Relaxed structures: Fm-3m NdSe(100) on Fm-3m ScS(100)

4 cells of NdSe(100) on 5 of ScS(100), with [01-1] along [01-3]; the film is strained by −2.3% and −2.3% in the plane and +0.6% along its normal. The learned potential PET-MAD placed the film on the substrate, for up to three pairs of terminations. DFT then relaxed up to 6 Å on each side of the interface, with the rest of the substrate held and the rest of the film rigid, and the same atoms of each slab alone.

The interface (16 Nd, 25 S, 25 Sc and 16 Se atoms), relaxed in r2SCAN+rVV10:
82
Lattice="3.6805 7.3609 0 -7.3609 3.6805 0 0 0 38.4" pbc="T T F"
S -1.841 1.835 7.62
S -5.521 5.516 7.62
S -1.84 5.516 7.62
S 1.84 5.516 7.62
S -1.84 9.196 7.62
Sc -3.681 3.675 7.926
Sc 0 3.675 7.926
Sc -3.681 7.355 7.926
Sc 0 7.355 7.926
Sc -3.681 11.036 7.926
Sc -1.839 1.836 10.305
Sc -5.52 5.517 10.305
Sc -1.839 5.517 10.305
Sc 1.841 5.517 10.305
Sc -1.839 9.197 10.305
S -3.682 3.676 10.387
S -0.001 3.676 10.387
S -3.682 7.356 10.387
S -0.001 7.356 10.387
S -3.682 11.037 10.387
Sc 0 0 12.931
S -1.84 1.84 12.931
Sc -3.681 3.68 12.931
Sc 0 3.681 12.931
S -5.521 5.521 12.931
S -1.84 5.521 12.931
S 1.84 5.521 12.931
Sc -3.681 7.361 12.931
Sc 0 7.361 12.931
S -1.84 9.201 12.931
S 0.004 0.013 15.496
S -3.693 3.681 15.501
S 0.016 3.678 15.499
S -3.68 7.346 15.506
S 0.001 7.359 15.475
Sc -1.863 1.861 15.624
Sc -5.519 5.521 15.628
Sc -1.815 5.496 15.629
Sc 1.866 5.543 15.626
Sc -1.859 9.175 15.627
Sc 0.009 7.356 17.919
Sc -0.011 0.091 17.972
Sc -3.774 3.661 17.983
Sc 0.091 3.692 17.981
Sc -3.66 7.267 17.995
S -1.874 1.916 18.27
S -1.801 5.436 18.279
S -5.521 5.521 18.276
S 1.926 5.554 18.272
S -1.914 9.162 18.278
Nd -1.865 3.74 20.959
Nd -3.719 9.265 20.965
Nd -5.572 5.577 21.162
Se -2.807 6.516 21.441
Se -0.967 0.964 21.471
Se -4.618 2.827 21.451
Se 0.869 4.667 21.464
Nd -0.047 7.428 21.593
Se -1.877 3.741 24.167
Se -3.717 9.261 24.167
Se -5.557 5.58 24.267
Nd -0.951 0.977 24.447
Nd -4.634 2.826 24.444
Nd 0.881 4.654 24.445
Nd -2.803 6.504 24.442
Se -0.036 7.419 24.43
Se -0.954 0.979 27.317
Se -4.635 2.819 27.317
Se 0.886 4.659 27.317
Se -2.794 6.5 27.317
Nd -1.875 3.739 27.359
Nd -5.555 5.579 27.359
Nd -0.035 7.42 27.359
Nd -3.715 9.26 27.359
Nd -0.955 0.983 30.243
Nd -4.636 2.823 30.243
Nd 0.885 4.663 30.243
Nd -2.796 6.504 30.243
Se -1.875 3.743 30.601
Se -5.555 5.583 30.601
Se -0.034 7.424 30.601
Se -3.715 9.264 30.601

The strained slab of Fm-3m NdSe(100) alone (16 Nd and 16 Se atoms), relaxed in r2SCAN+rVV10:
32
Lattice="3.6805 7.3609 0 -7.3609 3.6805 0 0 0 23.04" pbc="T T F"
Se -0.95 0.974 6.858
Se -4.631 2.815 6.858
Se 0.89 4.655 6.858
Se -2.79 6.495 6.858
Nd -1.87 3.735 7.336
Nd -5.551 5.575 7.336
Nd -0.03 7.415 7.336
Nd -3.71 9.255 7.336
Nd -0.95 0.972 9.991
Nd -4.63 2.812 9.991
Nd 0.891 4.653 9.991
Nd -2.79 6.493 9.992
Se -1.87 3.732 10.163
Se -5.55 5.573 10.163
Se -0.029 7.413 10.163
Se -3.71 9.253 10.163
Se -0.948 0.969 13.02
Se -4.629 2.809 13.02
Se 0.892 4.649 13.02
Se -2.788 6.49 13.02
Nd -1.869 3.729 13.061
Nd -5.55 5.57 13.061
Nd -0.029 7.41 13.061
Nd -3.709 9.25 13.061
Nd -0.95 0.973 15.946
Nd -4.63 2.813 15.946
Nd 0.891 4.654 15.946
Nd -2.79 6.494 15.946
Se -1.869 3.733 16.303
Se -5.549 5.574 16.303
Se -0.029 7.414 16.303
Se -3.709 9.254 16.303
